Relaxed structures from a DFT study of interstitial F in a stack of amorphous SiO2 between Ru(0001) electrodes with 1.1 more O per nm²

They can include metastable forms and reference structures, such as a clean host or a free molecule. Learned potentials proposed many of the starting structures, and made any amorphous part.

A periodic cell (FO74Ru75Si36), relaxed in r2SCAN:
186
Lattice="9.7515 0 0 0.3751 9.7442 0 0.5397 -0.2174 29.5115" pbc="T T T"
Ru 9.445 0.502 0.007
Ru 7.564 2.51 0.025
Ru 1.244 5.766 0.019
Ru 6.46 7.001 0.025
Ru 9.093 7.686 0.033
Ru 4.584 8.924 0.007
Ru 7.207 9.616 0.043
Ru 1.942 8.373 0.067
Ru 3.786 0.741 2.01
Ru 6.437 1.417 2.047
Ru 9.115 2.053 2.033
Ru 1.949 2.725 2.011
Ru 4.554 3.385 2.004
Ru 7.196 4.049 2.031
Ru 5.325 5.943 2.046
Ru 1.172 0.13 2.074
Ru 9.831 4.661 2.056
Ru 2.694 5.307 2.09
Ru 7.943 6.616 2.061
Ru 0.793 7.232 2.108
Ru 3.47 7.9 2.09
Ru 6.062 8.523 2.057
Ru 8.736 9.194 2.051
Ru 4.703 1.911 4.081
Ru 7.753 2.663 4.1
Ru 7.257 9.397 4.123
Ru 9.401 0.571 4.233
Ru 2.311 1.187 4.217
Ru 0.47 3.146 4.241
Ru 3.095 3.833 4.223
Ru 5.725 4.391 4.233
Ru 8.337 5.106 4.224
Ru 1.214 5.736 4.226
Ru 3.832 6.388 4.226
Ru 6.434 7.017 4.247
Ru 1.951 8.337 4.223
Ru 4.61 9.017 4.222
Ru 9.124 7.704 4.25
F 6.431 1.421 4.961
Ru 1.197 0.115 6.37
Ru 3.841 0.779 6.421
Ru 9.062 2.073 6.428
Ru 1.967 2.714 6.385
Ru 7.233 3.991 6.438
Ru 9.834 4.659 6.393
Ru 2.716 5.318 6.38
Ru 5.334 5.935 6.39
Ru 7.971 6.596 6.374
Ru 0.862 7.253 6.365
Ru 3.469 7.923 6.377
Ru 6.094 8.561 6.441
Ru 8.7 9.211 6.439
Ru 4.583 3.333 6.451
Ru 6.469 1.393 6.932
Ru 0.497 3.152 8.446
Ru 1.257 5.741 8.427
Ru 3.845 6.403 8.428
Ru 9.116 7.711 8.438
Ru 1.971 8.356 8.424
Ru 9.49 0.563 8.462
Ru 2.32 1.214 8.454
Ru 3.071 3.814 8.457
Ru 5.678 4.408 8.47
Ru 8.345 5.087 8.475
Ru 6.474 7.054 8.452
Ru 4.527 8.967 8.47
Ru 4.791 1.907 8.623
Ru 7.698 2.582 8.64
Ru 7.277 9.506 8.636
O 7.804 7.814 10.109
O 8.123 5.184 10.46
Si 8.098 6.608 11.2
O 9.55 6.883 11.898
O 6.868 6.684 12.25
O 5.529 8.944 12.645
O 2.705 0.581 12.881
O 4.302 6.557 13.011
Si 5.705 7.372 13.108
O 1.833 5.649 13.173
Si 0.721 6.852 13.213
O 1.542 8.23 13.407
Si 4.219 0.239 13.467
O 4.971 1.612 13.894
Si 3.31 5.606 13.879
O 4.047 4.159 14.008
Si 2.405 9.384 14.082
O 9.435 6.807 14.459
O 6.185 7.323 14.637
O 0.435 2.756 14.74
O 3.917 9.053 14.675
Si 4.391 2.814 14.85
O 7.985 4.478 14.758
O 1.205 0.388 15.255
O 2.99 6.163 15.374
O 3.005 2.282 15.454
Si 8.704 5.825 15.477
Si 9.055 3.543 15.571
Si 1.475 1.928 15.693
O 5.414 3.039 16.09
O 9.783 4.877 16.25
Si 6.284 7.253 16.23
O 7.729 6.577 16.503
O 8.51 2.549 16.756
O 6.281 8.745 16.825
O 5.093 6.368 16.893
Si 3.467 6.552 16.852
O 1.207 2.337 17.249
O 3.145 8.103 17.213
Si 5.637 2.751 17.678
O 6.311 1.302 17.972
Si 9.552 2.611 18.043
O 2.687 5.702 18.007
Si 6.213 9.533 18.227
O 4.19 2.843 18.401
O 6.591 3.848 18.356
O 9.204 4.04 18.746
Si 3.417 8.673 18.708
O 4.323 -0.112 18.768
O 2.148 9.542 19.119
O 9.59 1.534 19.253
Si 7.727 4.466 19.303
O 7.404 6.045 19.317
O 7.067 8.722 19.324
Si 2.827 6.003 19.617
O 3.708 7.382 19.675
Si 3.65 3.081 19.9
Si 1.203 1.021 19.995
O 2.264 2.255 20.111
Si 7.561 7.427 20.133
O 3.454 4.656 20.22
O 9.13 7.633 20.386
O 1.555 6.338 20.54
O 7.708 3.866 20.81
O 4.814 2.667 20.962
O 0.845 0.388 21.421
Si 10.065 6.836 21.428
O 6.801 7.237 21.557
O 9.376 5.512 22.06
Si 8.49 4.164 22.186
O 3.618 1.032 22.465
Si 4.678 2.256 22.509
O 10.282 7.89 22.639
O 9.41 2.913 22.68
Si 1.294 9.316 22.805
Si 6.712 7.877 23.035
O 7.767 9.139 23.086
O 6.01 1.639 23.174
O 5.235 8.495 23.229
O 7.35 4.356 23.305
O 2.715 8.732 23.287
O 4.158 3.497 23.42
Si 4.062 9.542 23.506
O 0.557 0.71 23.917
Si 6.958 0.65 24.03
Si 9.524 2.12 24.104
O 6.954 6.765 24.192
O 8.076 1.628 24.627
Si 7.066 5.206 24.641
O 3.794 0.532 24.945
Si 4.204 4.128 24.913
O 3.255 5.411 25.075
O 10.12 3.134 25.223
O 6.282 -0.15 25.25
O 5.704 4.606 25.283
O 8.238 4.978 25.72
O 3.632 2.994 25.959
Si 9.642 4.344 26.235
O 0.941 5.584 26.205
Si 3.815 1.437 26.27
O 2.715 7.674 26.3
Si 2.485 6.049 26.358
Si 5.962 -0.187 26.819
O 5.266 1.311 27.069
O 2.719 0.617 27.184
O 5.045 8.572 27.21
Si 3.333 8.669 27.459
O 7.685 9.216 27.565
O 9.487 3.742 27.739
O 3.06 5.458 27.776
Ru 2.812 0.988 29.484
Ru 5.459 1.65 29.476
Ru 0.939 2.958 29.484
Ru 3.617 3.611 29.492
Ru 6.248 4.237 29.506
Ru 8.878 4.857 29.484
Ru 4.324 6.128 29.506

A periodic cell (FO74Ru75Si36), relaxed in r2SCAN:
186
Lattice="9.7515 0 0 0.3751 9.7442 0 0.5397 -0.2174 29.5115" pbc="T T T"
Ru 9.484 0.52 0.025
Ru 3.119 3.85 0.001
Ru 5.746 4.467 0.015
Ru 1.28 5.778 0.041
Ru 3.815 6.36 0.002
Ru 6.514 7.01 0.005
Ru 9.139 7.721 0.043
Ru 1.972 8.389 0.076
Ru 3.772 0.805 1.891
Ru 6.545 1.506 1.882
Ru 6.145 8.493 1.945
Ru 1.985 2.734 2.018
Ru 4.614 3.351 2.03
Ru 1.234 0.159 2.083
Ru 9.114 2.085 2.055
Ru 7.241 4.032 2.056
Ru 9.864 4.674 2.08
Ru 2.738 5.324 2.107
Ru 5.369 5.984 2.055
Ru 7.979 6.634 2.067
Ru 0.827 7.257 2.122
Ru 3.519 7.929 2.092
Ru 8.729 9.236 2.071
F 5.362 0.381 3.463
Ru 9.515 0.567 4.238
Ru 2.409 1.234 4.227
Ru 7.611 2.514 4.226
Ru 0.503 3.165 4.235
Ru 3.104 3.817 4.237
Ru 5.737 4.499 4.238
Ru 8.374 5.117 4.223
Ru 1.234 5.746 4.242
Ru 6.5 7.089 4.248
Ru 1.986 8.341 4.248
Ru 3.848 6.408 4.252
Ru 9.124 7.703 4.261
Ru 4.943 2.15 4.383
Ru 4.433 8.826 4.384
Ru 7.498 9.591 4.38
Ru 1.26 0.135 6.402
Ru 3.874 0.792 6.402
Ru 6.51 1.446 6.428
Ru 9.132 2.086 6.383
Ru 1.996 2.734 6.398
Ru 7.251 4.041 6.387
Ru 9.87 4.682 6.383
Ru 2.736 5.327 6.431
Ru 5.361 5.996 6.413
Ru 7.999 6.613 6.388
Ru 0.883 7.274 6.401
Ru 6.117 8.578 6.418
Ru 8.811 9.227 6.438
Ru 4.607 3.443 6.462
Ru 3.455 7.899 6.455
Ru 7.609 2.501 8.439
Ru 0.524 3.159 8.445
Ru 6.524 7.11 8.448
Ru 6.878 -0.056 8.466
Ru 9.521 0.624 8.463
Ru 2.377 1.232 8.453
Ru 5.004 1.877 8.463
Ru 3.09 3.816 8.475
Ru 5.752 4.436 8.475
Ru 8.363 5.083 8.464
Ru 1.28 5.763 8.462
Ru 3.86 6.415 8.482
Ru 9.098 7.736 8.452
Ru 1.998 8.382 8.48
Ru 4.593 9.026 8.473
O 7.824 7.818 10.117
O 8.074 5.175 10.432
Si 8.085 6.595 11.188
O 9.545 6.827 11.888
O 6.862 6.671 12.247
O 5.514 8.926 12.635
O 2.689 0.563 12.866
O 4.294 6.537 12.999
Si 5.695 7.356 13.099
O 1.826 5.624 13.169
Si 0.712 6.825 13.205
O 1.527 8.208 13.386
Si 4.202 0.221 13.456
O 4.954 1.592 13.888
Si 3.304 5.588 13.872
O 4.04 4.141 14.002
Si 2.386 9.365 14.064
O 9.428 6.791 14.453
O 6.168 7.31 14.631
O 0.415 2.742 14.728
O 7.968 4.468 14.749
O 3.897 9.035 14.661
Si 4.376 2.794 14.843
O 1.185 0.372 15.234
O 2.986 2.267 15.442
O 2.983 6.151 15.364
Si 8.69 5.812 15.47
Si 9.036 3.529 15.56
Si 1.455 1.91 15.677
O 5.399 3.019 16.083
O 9.765 4.86 16.244
Si 6.27 7.242 16.223
O 7.716 6.568 16.495
O 8.488 2.534 16.743
Si 3.454 6.543 16.843
O 6.266 8.735 16.817
O 5.08 6.359 16.89
O 1.184 2.313 17.235
O 3.128 8.093 17.203
Si 5.619 2.737 17.672
O 6.293 1.29 17.973
Si 9.531 2.59 18.029
O 2.668 5.693 17.994
Si 6.192 9.521 18.221
O 4.167 2.835 18.386
O 6.572 3.833 18.354
O 9.187 4.018 18.738
Si 3.399 8.66 18.698
O 4.3 -0.119 18.756
O 2.126 9.519 19.119
O 9.567 1.511 19.238
Si 7.712 4.448 19.297
O 7.394 6.028 19.308
O 7.037 8.703 19.319
Si 2.807 5.995 19.604
O 3.698 7.367 19.661
Si 3.623 3.07 19.884
Si 1.179 1.004 19.984
O 2.24 2.239 20.093
Si 7.54 7.41 20.126
O 3.418 4.643 20.209
O 9.106 7.629 20.38
O 1.537 6.344 20.524
O 7.696 3.853 20.808
O 4.79 2.664 20.944
O 0.816 0.385 21.415
Si 10.047 6.832 21.417
O 6.781 7.211 21.549
O 9.366 5.503 22.046
Si 8.481 4.156 22.181
O 3.602 1.025 22.444
Si 4.658 2.253 22.49
O 10.26 7.883 22.633
O 9.403 2.909 22.68
Si 1.272 9.308 22.796
Si 6.692 7.865 23.022
O 5.996 1.639 23.143
O 7.746 9.129 23.057
O 5.213 8.482 23.206
O 7.345 4.352 23.304
O 2.696 8.723 23.265
O 4.14 3.492 23.408
Si 4.043 9.533 23.483
O 0.541 0.7 23.913
Si 6.937 0.643 23.998
Si 9.505 2.108 24.1
O 6.939 6.76 24.187
O 8.054 1.614 24.607
Si 7.053 5.201 24.638
O 3.767 0.528 24.921
Si 4.184 4.124 24.901
O 3.234 5.405 25.076
O 6.246 -0.157 25.209
O 10.091 3.114 25.233
O 5.685 4.602 25.271
O 8.22 4.97 25.726
O 3.609 2.99 25.943
Si 3.794 1.431 26.247
Si 9.615 4.32 26.249
O 0.93 5.547 26.238
O 2.685 7.663 26.3
Si 2.47 6.035 26.369
Si 5.946 -0.193 26.782
O 5.253 1.309 27.035
O 2.7 0.615 27.166
O 5.028 8.57 27.177
Si 3.317 8.666 27.445
O 7.681 9.213 27.502
O 9.447 3.71 27.753
O 3.068 5.465 27.785
Ru 5.491 1.705 29.407
Ru 2.846 1.018 29.462
Ru 8.174 2.359 29.473
Ru 0.984 2.979 29.5
Ru 8.917 4.885 29.503
Ru 5.138 8.696 29.484
Ru 7.814 9.401 29.483

A periodic cell (FO74Ru75Si36), relaxed in r2SCAN:
186
Lattice="9.7515 0 0 0.3751 9.7442 0 0.5397 -0.2174 29.5115" pbc="T T T"
Ru 3.094 3.818 -0.002
Ru 1.247 5.761 0.029
Ru 3.759 6.347 0.001
Ru 6.486 6.989 0.024
Ru 4.593 8.903 0.027
Ru 9.113 7.675 0.051
Ru 1.967 8.341 0.074
Ru 6.28 1.241 1.885
Ru 9.314 1.993 1.925
Ru 7.159 4.228 1.917
Ru 3.803 0.765 2.045
Ru 1.972 2.722 2.026
Ru 4.614 3.34 2.037
Ru 5.303 5.944 2.044
Ru 1.194 0.088 2.085
Ru 9.808 4.621 2.071
Ru 2.711 5.295 2.111
Ru 7.96 6.616 2.082
Ru 0.804 7.232 2.13
Ru 3.472 7.885 2.107
Ru 6.108 8.519 2.091
Ru 8.709 9.238 2.081
F 7.561 2.468 2.786
Ru 2.348 1.189 4.232
Ru 3.108 3.773 4.232
Ru 1.201 5.709 4.232
Ru 3.858 6.383 4.234
Ru 1.966 8.34 4.238
Ru 4.601 8.991 4.241
Ru 9.474 0.559 4.271
Ru 4.981 1.828 4.253
Ru 0.467 3.131 4.27
Ru 5.731 4.436 4.269
Ru 8.341 5.076 4.263
Ru 6.459 7.024 4.258
Ru 9.086 7.7 4.251
Ru 7.202 9.648 4.285
Ru 7.593 2.486 4.713
Ru 1.215 0.101 6.402
Ru 3.838 0.759 6.401
Ru 1.972 2.706 6.412
Ru 4.605 3.35 6.42
Ru 9.84 4.646 6.405
Ru 2.719 5.309 6.397
Ru 5.325 5.941 6.408
Ru 7.986 6.59 6.397
Ru 0.862 7.25 6.373
Ru 3.467 7.902 6.385
Ru 6.082 8.545 6.409
Ru 8.729 9.217 6.4
Ru 6.408 1.353 6.533
Ru 9.177 2.038 6.512
Ru 7.202 4.079 6.52
Ru 9.086 7.714 8.44
Ru 9.504 0.559 8.503
Ru 2.339 1.204 8.467
Ru 4.937 1.861 8.505
Ru 7.582 2.465 8.522
Ru 0.519 3.142 8.499
Ru 3.079 3.8 8.461
Ru 5.673 4.415 8.506
Ru 8.353 5.076 8.522
Ru 1.275 5.753 8.45
Ru 3.816 6.402 8.453
Ru 6.504 7.07 8.455
Ru 1.986 8.327 8.451
Ru 4.554 8.98 8.453
Ru 7.234 9.621 8.505
O 7.804 7.822 10.109
O 8.119 5.187 10.488
Si 8.098 6.626 11.205
O 9.556 6.9 11.894
O 6.874 6.703 12.262
O 5.526 8.959 12.64
O 2.699 0.592 12.878
O 4.304 6.572 13.01
Si 5.705 7.39 13.11
O 1.835 5.659 13.168
Si 0.723 6.862 13.212
O 1.542 8.239 13.412
Si 4.215 0.254 13.462
O 4.966 1.627 13.887
Si 3.312 5.62 13.876
O 4.052 4.174 14.004
Si 2.403 9.396 14.082
O 9.433 6.811 14.454
O 6.179 7.346 14.641
O 0.424 2.76 14.734
O 3.917 9.07 14.673
Si 4.388 2.827 14.845
O 7.977 4.486 14.754
O 1.204 0.398 15.256
O 2.996 2.302 15.444
O 2.988 6.174 15.371
Si 8.7 5.83 15.472
Si 9.046 3.548 15.565
Si 1.47 1.941 15.688
O 5.409 3.043 16.087
O 9.777 4.88 16.244
Si 6.282 7.261 16.232
O 7.727 6.584 16.498
O 8.502 2.555 16.751
O 6.282 8.748 16.839
O 5.092 6.372 16.891
Si 3.466 6.561 16.85
O 1.2 2.35 17.244
O 3.148 8.112 17.211
Si 5.629 2.756 17.675
O 6.306 1.31 17.976
Si 9.545 2.62 18.038
O 2.684 5.712 18.004
Si 6.209 9.542 18.237
O 4.18 2.848 18.395
O 6.581 3.856 18.35
O 9.195 4.049 18.741
Si 3.414 8.681 18.706
O 4.318 -0.103 18.775
O 2.142 9.55 19.111
O 9.583 1.542 19.247
Si 7.717 4.475 19.295
O 7.391 6.054 19.304
O 7.06 8.734 19.34
Si 2.824 6.01 19.614
O 3.703 7.39 19.674
Si 3.641 3.086 19.895
Si 1.195 1.026 19.988
O 2.255 2.261 20.109
Si 7.554 7.429 20.132
O 3.449 4.661 20.215
O 9.124 7.627 20.381
O 1.553 6.342 20.539
O 7.697 3.877 20.803
O 4.806 2.67 20.955
O 0.833 0.388 21.412
Si 10.059 6.833 21.425
O 6.798 7.222 21.556
O 9.377 5.507 22.058
Si 8.483 4.164 22.178
O 3.612 1.033 22.458
Si 4.672 2.256 22.5
O 10.269 7.89 22.636
O 9.397 2.905 22.667
Si 1.285 9.314 22.794
Si 6.702 7.871 23.03
O 7.759 9.131 23.073
O 6.009 1.638 23.155
O 5.224 8.49 23.211
O 7.347 4.357 23.301
O 2.707 8.727 23.268
O 4.158 3.495 23.418
Si 4.052 9.538 23.493
O 0.553 0.709 23.908
Si 6.95 0.645 24.013
Si 9.515 2.115 24.091
O 6.938 6.762 24.192
O 8.07 1.618 24.618
Si 7.062 5.202 24.638
O 3.773 0.521 24.937
Si 4.206 4.12 24.913
O 3.273 5.414 25.079
O 6.257 -0.156 25.222
O 10.114 3.134 25.206
O 5.709 4.587 25.287
O 8.239 4.98 25.713
O 3.621 2.985 25.952
Si 9.652 4.355 26.209
O 0.946 5.596 26.163
Si 3.805 1.427 26.26
O 2.719 7.679 26.299
Si 2.487 6.055 26.351
Si 6.332 9.543 26.795
O 5.262 1.298 27.047
O 2.722 0.605 27.188
O 5.051 8.558 27.212
Si 3.344 8.659 27.465
O 7.696 9.197 27.506
O 9.53 3.767 27.723
O 3.041 5.463 27.776
Ru 5.432 1.666 29.418
Ru 0.985 2.95 29.433
Ru 8.88 4.883 29.421
Ru 10.003 0.231 29.488
Ru 2.806 0.981 29.478
Ru 8.102 2.281 29.484
Ru 6.215 4.225 29.465
Ru 7.765 9.324 29.488
